Relaxed structures from a DFT study of interstitial Fe at the intrinsic stacking fault on (111) in Si (Fd-3m)

They can include metastable forms and reference structures, such as a clean host or a free molecule. Learned potentials proposed many of the starting structures, and made any amorphous part.

A guest at one site (FeSi192, net moment 2 μB), relaxed in r2SCAN:
193
Lattice="11.5496 -6.6682 0 0 13.3363 0 0 0 25.1894" pbc="T T T"
Si 3.849 0 0.011
Si 9.624 -3.335 2.337
Si 7.7 -0.001 2.333
Si 1.923 3.335 2.333
Si 5.774 3.335 2.333
Si 9.623 3.333 2.337
Si -0.001 6.668 2.337
Si 3.849 6.668 2.337
Si 7.699 6.668 2.337
Si 11.547 6.668 2.333
Si 1.923 10.001 2.333
Si 5.775 10.001 2.333
Si 3.849 0 2.359
Si 7.699 -4.446 3.121
Si 5.78 -1.115 3.123
Si 9.624 -1.112 3.121
Si 0 2.222 3.12
Si 3.849 2.229 3.123
Si 7.698 2.222 3.12
Si 1.924 5.557 3.121
Si 5.774 5.557 3.121
Si 9.624 5.556 3.121
Si -0.001 8.89 3.121
Si 3.849 8.892 3.12
Si 1.918 12.221 3.123
Si 7.699 -4.446 5.479
Si 5.774 -1.112 5.481
Si 9.624 -1.112 5.479
Si -0.001 2.222 5.478
Si 3.849 2.223 5.481
Si 7.698 2.222 5.478
Si 1.924 5.556 5.479
Si 5.774 5.556 5.479
Si 9.624 5.556 5.479
Si -0.001 8.89 5.479
Si 3.849 8.891 5.478
Si 1.923 12.224 5.481
Si 9.624 -5.557 6.264
Si 3.849 -2.224 6.264
Si 7.7 -2.224 6.265
Si 1.924 1.111 6.264
Si 5.774 1.111 6.264
Si 9.624 1.111 6.264
Si -0.001 4.445 6.264
Si 3.849 4.446 6.265
Si 7.699 4.445 6.264
Si 11.548 4.445 6.265
Si 1.924 7.779 6.264
Si 5.774 7.779 6.264
Si 9.624 -5.557 8.62
Si 3.849 -2.223 8.62
Si 7.699 -2.223 8.621
Si 1.924 1.111 8.62
Si 5.774 1.111 8.62
Si 9.623 1.111 8.62
Si -0.001 4.445 8.62
Si 3.849 4.445 8.621
Si 7.699 4.445 8.62
Si 11.548 4.445 8.621
Si 1.924 7.779 8.62
Si 5.774 7.779 8.62
Si 5.774 -3.335 9.409
Si 9.624 -3.335 9.41
Si -0.001 0 9.41
Si 3.849 0 9.409
Si 7.699 0 9.41
Si 1.924 3.334 9.409
Si 5.774 3.334 9.41
Si 9.624 3.334 9.41
Si -0.001 6.668 9.409
Si 3.849 6.668 9.41
Si 7.699 6.668 9.409
Si 1.924 10.002 9.41
Si 5.774 -3.335 11.784
Si 9.624 -3.335 11.784
Si -0.001 0 11.784
Si 3.849 0 11.784
Si 7.699 0 11.784
Si 1.924 3.334 11.784
Si 5.774 3.334 11.784
Si 9.624 3.334 11.784
Si -0.001 6.668 11.783
Si 3.849 6.668 11.784
Si 7.699 6.668 11.783
Si 1.924 10.002 11.784
Si 9.623 -5.557 12.577
Si 3.849 -2.223 12.576
Si 7.699 -2.223 12.576
Si 1.924 1.111 12.576
Si 5.774 1.111 12.576
Si 9.624 1.111 12.577
Si -0.001 4.445 12.577
Si 3.849 4.445 12.576
Si 7.699 4.445 12.577
Si 1.924 7.779 12.577
Si 5.774 7.779 12.577
Si -0.001 11.113 12.576
Si 7.699 -2.223 14.95
Si 1.924 1.111 14.95
Si 3.849 4.445 14.95
Si -0.001 11.113 14.95
Si 3.849 11.112 14.95
Si 9.624 -5.557 14.952
Si 5.775 1.111 14.95
Si 9.624 1.111 14.951
Si -0.001 4.445 14.951
Si 7.699 4.445 14.951
Si 1.924 7.779 14.952
Si 5.774 7.779 14.951
Si 5.774 -3.334 15.741
Si 9.624 -3.334 15.74
Si 0 -0.001 15.741
Si 3.849 0 15.736
Si 7.699 -0.001 15.741
Si 1.925 3.334 15.741
Si 5.774 3.334 15.741
Si 9.624 3.334 15.74
Si 0 6.668 15.742
Si 3.849 6.667 15.74
Si 7.699 6.668 15.742
Si 1.924 10.002 15.741
Si 5.775 -3.331 18.097
Si 9.623 -3.334 18.095
Si 3.849 -0.001 18.09
Si 7.696 -0.003 18.097
Si 1.927 3.333 18.097
Si 5.771 3.333 18.097
Si 9.625 3.334 18.096
Si -0.001 6.668 18.099
Si 3.849 6.666 18.095
Si 7.699 6.668 18.099
Si 1.923 10.005 18.097
Si 0.002 13.334 18.097
Si 7.698 -4.445 18.883
Si 1.931 -1.108 18.882
Si 5.767 -1.108 18.882
Si 9.623 -1.112 18.883
Si 0 2.222 18.875
Si 3.849 2.215 18.882
Si 7.698 2.222 18.875
Si 1.925 5.555 18.883
Si 5.773 5.555 18.883
Si 9.625 5.557 18.883
Si 0 8.892 18.883
Si 3.849 8.892 18.875
Si 7.698 -4.442 21.24
Si 11.531 -4.436 21.232
Si 5.779 -1.115 21.236
Si 9.621 -1.113 21.241
Si 3.849 2.228 21.236
Si 7.716 2.232 21.232
Si 1.927 5.554 21.24
Si 5.772 5.554 21.241
Si 9.627 5.555 21.24
Si 0 8.894 21.24
Si 3.848 8.87 21.232
Si 1.92 12.222 21.236
Si 7.697 -2.222 22.033
Si 1.898 1.126 22.015
Si 5.8 1.126 22.015
Si 9.628 1.108 22.028
Si 3.85 4.443 22.033
Si 0 4.45 22.028
Si 7.699 4.451 22.028
Si 1.919 7.776 22.028
Si 5.779 7.777 22.028
Si 9.619 7.776 22.028
Si 0.002 11.115 22.033
Si 3.849 11.083 22.015
Fe 3.849 0 22.812
Si 7.706 -2.227 24.385
Si 1.919 1.114 24.386
Si 5.778 1.114 24.386
Si 9.621 1.108 24.385
Si 0.003 4.445 24.385
Si 7.695 4.444 24.385
Si 11.542 4.441 24.385
Si 3.849 4.453 24.385
Si 1.923 7.783 24.385
Si 5.775 7.783 24.385
Si 9.626 7.776 24.385
Si 3.849 11.108 24.386
Si 5.779 -3.329 25.164
Si 9.629 -3.337 25.17
Si 7.697 -0.008 25.164
Si 1.932 3.335 25.164
Si 5.767 3.335 25.164
Si 9.618 3.33 25.17
Si -0.001 6.668 25.17
Si 3.849 6.674 25.17
Si 7.699 6.668 25.17
Si 1.919 10.007 25.164
Si 0.001 13.329 25.164

A guest at one site (FeSi192, net moment 2 μB), relaxed in r2SCAN:
193
Lattice="11.5496 -6.6682 0 0 13.3363 0 0 0 25.1894" pbc="T T T"
Si 9.616 -3.33 2.326
Si 3.852 -0.002 2.33
Si 7.699 0 2.336
Si 1.924 3.337 2.33
Si 5.782 3.338 2.326
Si 9.625 3.333 2.336
Si -0.001 6.668 2.336
Si 3.85 6.668 2.336
Si 7.699 6.668 2.336
Si 11.546 6.666 2.33
Si 1.924 9.992 2.326
Si 5.774 10.001 2.336
Si 7.699 -4.446 3.122
Si 11.541 -4.441 3.099
Si 5.775 -1.112 3.122
Si 9.624 -1.111 3.122
Si 3.858 2.227 3.099
Si 7.7 2.222 3.122
Si 1.925 5.557 3.122
Si 5.775 5.557 3.122
Si 9.623 5.556 3.122
Si -0.001 8.89 3.122
Si 3.85 8.89 3.122
Si 1.925 12.215 3.099
Si 11.52 -4.43 5.45
Si 3.878 2.238 5.45
Si 1.924 12.191 5.45
Si 7.698 -4.446 5.48
Si 5.775 -1.112 5.479
Si 9.624 -1.112 5.48
Si 7.7 2.222 5.48
Si 1.924 5.557 5.479
Si 5.775 5.557 5.48
Si 9.623 5.556 5.479
Si -0.001 8.89 5.48
Si 3.849 8.89 5.48
Si 1.924 1.111 6.112
Si 3.853 -2.225 6.269
Si 7.7 -2.224 6.266
Si 5.778 1.108 6.269
Si 9.624 1.111 6.266
Si 0 4.449 6.269
Si 3.849 4.449 6.269
Si 7.699 4.445 6.266
Si 11.545 4.443 6.269
Si 1.924 7.78 6.266
Si 5.774 7.779 6.266
Si 9.621 7.777 6.269
Si 1.924 1.111 8.412
Si 9.636 -5.554 8.627
Si 3.84 -2.215 8.627
Si 7.697 -2.222 8.622
Si 5.763 1.114 8.627
Si 9.624 1.111 8.623
Si 0.002 4.433 8.627
Si 3.846 4.433 8.627
Si 7.701 4.446 8.622
Si 1.924 7.776 8.622
Si 5.774 7.779 8.623
Si 0.008 11.121 8.627
Si 5.77 -3.331 9.408
Si 9.622 -3.333 9.411
Si 0.023 0.013 9.405
Si 3.826 0.013 9.406
Si 7.694 0.002 9.408
Si 1.924 3.306 9.405
Si 5.776 3.335 9.411
Si 9.628 3.337 9.408
Si 0 6.662 9.408
Si 3.849 6.662 9.408
Si 7.704 6.67 9.408
Si 1.924 9.999 9.411
Fe 1.924 1.111 10.614
Si 5.772 -3.332 11.781
Si 9.625 -3.335 11.782
Si 0.024 0.014 11.777
Si 3.825 0.013 11.777
Si 7.696 0 11.781
Si 1.925 3.306 11.777
Si 5.774 3.333 11.782
Si 9.627 3.337 11.781
Si 0.001 6.664 11.781
Si 3.848 6.664 11.781
Si 7.703 6.668 11.781
Si 1.925 10.003 11.782
Si 9.636 -5.559 12.565
Si 3.845 -2.212 12.565
Si 7.699 -2.223 12.572
Si 5.762 1.109 12.565
Si 9.624 1.111 12.57
Si 0.007 4.435 12.565
Si 3.842 4.435 12.565
Si 7.7 4.445 12.572
Si 1.924 7.779 12.572
Si 5.774 7.779 12.57
Si 0.004 11.125 12.565
Si 1.925 1.111 12.81
Si 9.622 -5.553 14.943
Si 7.699 -2.223 14.946
Si 11.545 -2.223 14.943
Si 5.777 1.115 14.943
Si 9.624 1.111 14.945
Si 3.854 4.445 14.943
Si 7.7 4.446 14.946
Si 1.925 7.778 14.946
Si 5.775 7.779 14.945
Si 0.002 11.109 14.943
Si 3.847 11.109 14.943
Si 1.925 1.111 15.121
Si 5.774 -3.335 15.737
Si 9.623 -3.333 15.74
Si 7.7 0 15.737
Si 5.776 3.335 15.74
Si 9.625 3.334 15.737
Si 0 6.668 15.737
Si 3.85 6.668 15.737
Si 7.7 6.668 15.737
Si 1.925 10 15.74
Si 3.881 -0.018 15.771
Si 1.925 3.37 15.771
Si 11.519 6.65 15.771
Si 9.623 -3.334 18.096
Si 3.859 -0.006 18.121
Si 7.7 0 18.094
Si 1.924 3.345 18.121
Si 5.776 3.335 18.096
Si 9.624 3.333 18.094
Si -0.001 6.668 18.094
Si 3.85 6.668 18.094
Si 7.699 6.668 18.094
Si 11.54 6.662 18.12
Si 1.924 10 18.096
Si 5.774 10.001 18.094
Si 11.546 -4.444 18.887
Si 5.784 -1.117 18.891
Si 9.624 -1.111 18.88
Si 3.853 2.224 18.887
Si 7.7 2.222 18.88
Si 1.925 5.567 18.891
Si 5.774 5.557 18.88
Si 9.615 5.551 18.891
Si -0.001 8.89 18.88
Si 3.85 8.89 18.88
Si 7.699 8.89 18.881
Si 1.925 12.221 18.887
Si 11.548 -4.445 21.243
Si 5.778 -1.114 21.245
Si 9.624 -1.111 21.238
Si 3.851 2.223 21.243
Si 7.7 2.222 21.238
Si 1.924 5.56 21.245
Si 5.775 5.557 21.238
Si 9.621 5.554 21.245
Si -0.001 8.89 21.238
Si 3.85 8.89 21.238
Si 7.699 8.89 21.238
Si 1.924 12.223 21.243
Si 3.851 -2.225 22.025
Si 7.701 -2.224 22.026
Si 1.925 1.111 22.025
Si 5.776 1.111 22.025
Si 9.624 1.111 22.025
Si -0.001 4.447 22.025
Si 3.85 4.447 22.025
Si 7.698 4.444 22.026
Si 11.548 4.444 22.025
Si 1.925 7.781 22.026
Si 5.775 7.779 22.025
Si 9.623 7.779 22.025
Si 7.698 -2.222 24.381
Si 11.548 -2.222 24.381
Si 1.924 1.111 24.381
Si 5.776 1.111 24.381
Si 9.624 1.111 24.382
Si 3.851 4.446 24.381
Si 7.701 4.446 24.381
Si 1.924 7.777 24.381
Si 5.774 7.779 24.382
Si 9.622 7.779 24.381
Si -0.001 11.111 24.381
Si 3.85 11.111 24.381
Si 5.775 -3.335 25.168
Si 9.622 -3.333 25.162
Si 3.851 -0.001 25.163
Si 7.7 0 25.168
Si 1.925 3.335 25.163
Si 5.777 3.335 25.162
Si 9.624 3.333 25.168
Si -0.001 6.668 25.168
Si 3.85 6.668 25.168
Si 7.699 6.668 25.168
Si 11.548 6.667 25.163
Si 1.925 9.999 25.162

A guest at one site (FeSi192, net moment 2 μB), relaxed in r2SCAN:
193
Lattice="11.5496 -6.6682 0 0 13.3363 0 0 0 25.1894" pbc="T T T"
Si 5.774 -3.334 2.337
Si 9.624 -3.334 2.336
Si -0.001 0 2.337
Si 3.849 0 2.337
Si 7.699 0 2.336
Si 1.924 3.334 2.337
Si 5.774 3.334 2.336
Si 9.624 3.334 2.337
Si -0.001 6.668 2.336
Si 3.849 6.668 2.336
Si 7.699 6.668 2.336
Si 1.924 10.002 2.337
Si 7.699 -4.445 3.122
Si 1.925 -1.111 3.122
Si 5.775 -1.111 3.122
Si 9.624 -1.111 3.123
Si -0.001 2.223 3.122
Si 3.85 2.223 3.122
Si 7.7 2.223 3.122
Si 1.925 5.557 3.122
Si 5.774 5.557 3.123
Si 9.624 5.557 3.122
Si 0 8.891 3.122
Si 3.85 8.891 3.122
Si 7.699 -4.445 5.479
Si 1.924 -1.111 5.48
Si 5.774 -1.111 5.479
Si 9.624 -1.111 5.481
Si -0.001 2.223 5.479
Si 3.85 2.223 5.479
Si 7.7 2.223 5.479
Si 1.924 5.556 5.479
Si 5.774 5.557 5.481
Si 9.624 5.557 5.479
Si 0 8.891 5.479
Si 3.849 8.891 5.479
Si 9.623 -5.556 6.264
Si 3.85 -2.223 6.264
Si 7.699 -2.223 6.266
Si 1.925 1.112 6.264
Si 5.775 1.112 6.264
Si 9.624 1.112 6.266
Si 0 4.445 6.266
Si 3.849 4.445 6.266
Si 7.7 4.445 6.266
Si 1.925 7.779 6.264
Si 5.774 7.78 6.266
Si -0.001 11.114 6.264
Si 9.623 -5.556 8.619
Si 3.849 -2.223 8.62
Si 7.698 -2.223 8.622
Si 1.924 1.112 8.62
Si 5.775 1.112 8.619
Si 9.624 1.112 8.622
Si 0 4.444 8.622
Si 3.848 4.444 8.622
Si 7.7 4.445 8.622
Si 1.924 7.778 8.619
Si 5.774 7.781 8.622
Si -0.001 11.113 8.62
Si 11.548 -6.667 9.406
Si 5.773 -3.333 9.415
Si 9.624 -3.334 9.41
Si 3.851 0.001 9.406
Si 7.7 0 9.41
Si 1.924 3.332 9.415
Si 5.775 3.335 9.41
Si 9.626 3.335 9.415
Si -0.001 6.668 9.41
Si 3.85 6.668 9.41
Si 7.698 6.668 9.41
Si 1.924 10.001 9.406
Si 5.77 -3.331 11.791
Si 9.623 -3.332 11.784
Si 0 -0.001 11.78
Si 3.849 0 11.78
Si 7.702 0 11.785
Si 11.548 -0.002 11.784
Si 1.924 3.329 11.791
Si 5.776 3.336 11.785
Si 9.628 3.337 11.791
Si 3.85 6.666 11.784
Si 7.697 6.669 11.784
Si 1.924 10.003 11.78
Si 9.624 -5.557 12.571
Si 3.84 -2.218 12.58
Si 7.698 -2.222 12.58
Si 1.924 1.101 12.58
Si 5.774 1.111 12.571
Si 9.625 1.112 12.58
Si -0.001 4.444 12.58
Si 3.849 4.444 12.58
Si 7.7 4.446 12.58
Si 1.924 7.779 12.571
Si 5.773 7.78 12.58
Si 0.008 11.119 12.58
Si 9.606 -5.547 14.944
Si 3.857 -2.228 14.948
Si 1.924 1.121 14.948
Si 5.791 1.121 14.944
Si 11.542 4.441 14.948
Si 1.924 7.759 14.944
Si 7.698 -2.224 14.954
Si 9.624 1.114 14.954
Si 0.002 4.444 14.954
Si 3.848 4.445 14.954
Si 7.701 4.444 14.954
Si 5.775 7.782 14.954
Si 11.523 -6.653 15.73
Si 5.775 -3.334 15.749
Si 9.626 -3.329 15.745
Si 3.875 0.015 15.73
Si 7.703 -0.003 15.745
Si 11.544 -0.002 15.745
Si 1.925 3.335 15.749
Si 5.773 3.339 15.745
Si 9.624 3.334 15.749
Si 3.854 6.667 15.745
Si 7.695 6.665 15.745
Si 1.925 9.972 15.73
Fe 1.924 -1.111 16.529
Si 11.544 -6.665 18.101
Si 5.781 -3.338 18.1
Si 9.628 -3.334 18.1
Si 3.854 0.003 18.101
Si 7.697 -0.003 18.1
Si 11.548 0.004 18.1
Si 1.924 3.342 18.1
Si 5.77 3.334 18.1
Si 9.617 3.33 18.099
Si 3.851 6.672 18.1
Si 7.701 6.665 18.1
Si 1.924 9.996 18.101
Si 7.705 -4.448 18.884
Si 1.924 -1.111 18.915
Si 5.772 -1.118 18.879
Si 9.624 -1.111 18.884
Si 0.007 2.225 18.879
Si 3.842 2.225 18.879
Si 7.694 2.22 18.884
Si 11.544 2.228 18.879
Si 9.626 5.55 18.879
Si 1.925 5.563 18.884
Si 5.774 5.557 18.884
Si 3.855 8.896 18.879
Si 7.7 -4.446 21.241
Si 11.548 -4.444 21.237
Si 5.775 -1.111 21.237
Si 9.624 -1.111 21.241
Si 3.85 2.224 21.237
Si 7.699 2.222 21.241
Si 11.548 2.222 21.237
Si 1.924 5.557 21.241
Si 5.774 5.557 21.241
Si 9.623 5.557 21.237
Si 3.85 8.89 21.237
Si 1.924 -1.111 21.262
Si 9.625 -5.557 22.024
Si 3.855 -2.226 22.027
Si 7.699 -2.222 22.025
Si 1.924 1.119 22.027
Si 5.773 1.111 22.024
Si 9.624 1.111 22.025
Si -0.001 4.446 22.025
Si 3.85 4.446 22.025
Si 7.699 4.446 22.025
Si 11.543 4.442 22.027
Si 1.924 7.781 22.024
Si 5.774 7.78 22.025
Si 9.624 -5.557 24.382
Si 3.85 -2.223 24.385
Si 7.699 -2.223 24.383
Si 1.924 1.112 24.385
Si 5.774 1.111 24.382
Si 9.624 1.111 24.383
Si -0.001 4.445 24.383
Si 3.849 4.445 24.383
Si 7.699 4.446 24.383
Si 11.548 4.445 24.385
Si 1.924 7.78 24.382
Si 5.774 7.78 24.383
Si 5.775 -3.334 25.169
Si 9.624 -3.334 25.168
Si -0.001 0 25.169
Si 3.85 0 25.169
Si 7.699 0 25.168
Si 1.925 3.335 25.169
Si 5.774 3.334 25.168
Si 9.623 3.334 25.169
Si 0 6.668 25.168
Si 3.849 6.668 25.168
Si 7.699 6.668 25.168
Si 1.924 10.002 25.169

A guest at one site (FeSi192, net moment 2 μB), relaxed in r2SCAN:
193
Lattice="11.5496 -6.6682 0 0 13.3363 0 0 0 25.1894" pbc="T T T"
Fe 0 11.112 1.55
Si 5.779 -3.333 2.334
Si 9.619 -3.334 2.334
Si -0.001 0.028 2.347
Si 3.847 -0.003 2.329
Si 7.699 -0.007 2.334
Si 1.93 3.335 2.334
Si 5.77 3.335 2.334
Si 9.599 3.318 2.347
Si -0.001 6.669 2.329
Si 3.849 6.661 2.334
Si 7.701 6.665 2.329
Si 1.951 9.985 2.347
Si 1.929 -1.111 3.126
Si 5.771 -1.112 3.122
Si 9.626 -1.111 3.121
Si 0 2.242 3.13
Si 3.849 2.218 3.122
Si 7.682 2.211 3.13
Si 1.922 5.558 3.122
Si 5.777 5.556 3.121
Si 9.62 5.558 3.126
Si 0 8.884 3.126
Si 3.868 8.879 3.13
Si 7.7 8.885 3.122
Si 5.773 -1.113 5.479
Si 9.625 -1.112 5.479
Si -0.001 2.22 5.487
Si 3.849 2.22 5.479
Si 7.7 2.222 5.487
Si 1.924 5.556 5.479
Si 5.775 5.555 5.479
Si 9.631 5.551 5.48
Si -0.001 8.897 5.48
Si 3.848 8.89 5.487
Si 7.7 8.888 5.479
Si 1.918 12.22 5.48
Si 3.847 -2.222 6.265
Si 7.699 -2.224 6.263
Si 1.925 1.107 6.265
Si 5.773 1.109 6.266
Si 9.627 1.111 6.265
Si 0 4.445 6.267
Si 3.85 4.444 6.263
Si 7.702 4.446 6.265
Si 1.921 7.779 6.265
Si 5.776 7.777 6.267
Si 9.624 7.774 6.265
Si 0 11.112 6.272
Si 7.699 -2.224 8.62
Si 1.924 1.109 8.621
Si 5.774 1.11 8.622
Si 9.624 1.11 8.621
Si -0.001 4.444 8.622
Si 3.849 4.444 8.62
Si 7.699 4.444 8.621
Si 1.924 7.778 8.621
Si 5.775 7.778 8.622
Si 9.624 7.778 8.621
Si -0.001 11.112 8.626
Si 3.849 11.112 8.621
Si 9.624 -3.336 9.411
Si -0.001 -0.001 9.412
Si 3.849 -0.002 9.412
Si 7.699 -0.002 9.411
Si 1.925 3.332 9.41
Si 5.774 3.333 9.411
Si 9.623 3.332 9.412
Si 0 6.667 9.412
Si 3.849 6.666 9.411
Si 7.7 6.667 9.412
Si 1.925 10 9.412
Si 5.774 10.001 9.41
Si 5.775 -3.335 11.785
Si 9.624 -3.335 11.785
Si 0 -0.001 11.786
Si 3.849 -0.001 11.786
Si 7.699 -0.002 11.785
Si 1.925 3.333 11.785
Si 5.774 3.333 11.785
Si 9.624 3.333 11.786
Si 0 6.667 11.786
Si 3.85 6.666 11.785
Si 7.7 6.667 11.786
Si 1.925 10.001 11.786
Si 7.699 -2.224 12.579
Si 1.924 1.11 12.578
Si 5.774 1.11 12.578
Si 9.624 1.11 12.578
Si -0.001 4.444 12.578
Si 3.849 4.444 12.579
Si 7.699 4.444 12.578
Si 1.925 7.778 12.578
Si 5.774 7.778 12.578
Si 9.624 7.778 12.578
Si -0.001 11.112 12.578
Si 3.85 11.112 12.578
Si 7.699 -2.224 14.953
Si 1.925 1.11 14.952
Si 5.775 1.11 14.952
Si 9.624 1.11 14.952
Si 0 4.444 14.952
Si 3.849 4.444 14.953
Si 7.699 4.444 14.952
Si 1.925 7.778 14.952
Si 5.774 7.778 14.952
Si 9.624 7.778 14.952
Si 0 11.112 14.953
Si 3.85 11.112 14.952
Si 9.625 -3.335 15.742
Si 0 -0.001 15.742
Si 3.85 -0.001 15.741
Si 7.7 -0.001 15.742
Si 1.925 3.333 15.742
Si 5.775 3.333 15.742
Si 9.624 3.333 15.742
Si 0 6.667 15.741
Si 3.85 6.667 15.742
Si 7.699 6.667 15.741
Si 1.925 10.001 15.742
Si 5.775 10.001 15.742
Si 9.624 -3.336 18.098
Si 0 -0.001 18.098
Si 3.85 -0.001 18.097
Si 7.699 -0.001 18.098
Si 1.924 3.332 18.098
Si 5.775 3.333 18.098
Si 9.624 3.332 18.098
Si 0 6.666 18.097
Si 3.849 6.667 18.098
Si 7.699 6.667 18.097
Si 1.925 10.001 18.098
Si 5.774 10.001 18.098
Si 1.925 -1.112 18.881
Si 5.775 -1.113 18.883
Si 9.624 -1.113 18.883
Si 0 2.221 18.884
Si 3.85 2.221 18.883
Si 7.7 2.222 18.884
Si 1.925 5.555 18.883
Si 5.775 5.555 18.883
Si 9.624 5.556 18.881
Si 0 8.889 18.881
Si 3.849 8.89 18.884
Si 7.699 8.889 18.883
Si 1.931 -1.109 21.239
Si 5.775 -1.113 21.241
Si 9.624 -1.113 21.241
Si 0 2.22 21.242
Si 3.85 2.221 21.241
Si 7.7 2.222 21.242
Si 1.925 5.555 21.241
Si 5.774 5.555 21.241
Si 9.618 5.559 21.239
Si 0 8.882 21.239
Si 3.849 8.89 21.242
Si 7.699 8.889 21.241
Si 9.624 -5.557 22.029
Si 3.851 -2.224 22.029
Si 7.699 -2.224 22.025
Si 1.925 1.111 22.029
Si 5.775 1.11 22.025
Si 9.624 1.109 22.029
Si 0 4.443 22.025
Si 3.85 4.444 22.025
Si 7.698 4.444 22.029
Si 1.925 7.777 22.029
Si 5.774 7.778 22.025
Si 0 11.112 22.003
Si 3.847 -2.217 24.387
Si 7.699 -2.224 24.382
Si 1.93 1.104 24.387
Si 5.78 1.113 24.382
Si 9.632 1.108 24.387
Si -0.001 4.438 24.382
Si 3.849 4.444 24.382
Si 7.702 4.451 24.387
Si 1.917 7.776 24.387
Si 5.769 7.781 24.382
Si 9.619 7.772 24.387
Si 0 11.112 24.351
Si 5.772 -3.333 25.166
Si 9.623 -3.339 25.166
Si 0 0.004 25.165
Si 3.856 0.002 25.166
Si 7.703 -0.001 25.166
Si 1.926 3.329 25.166
Si 5.777 3.336 25.166
Si 9.62 3.33 25.165
Si 0 6.659 25.166
Si 3.846 6.667 25.166
Si 7.693 6.671 25.166
Si 1.929 9.998 25.165
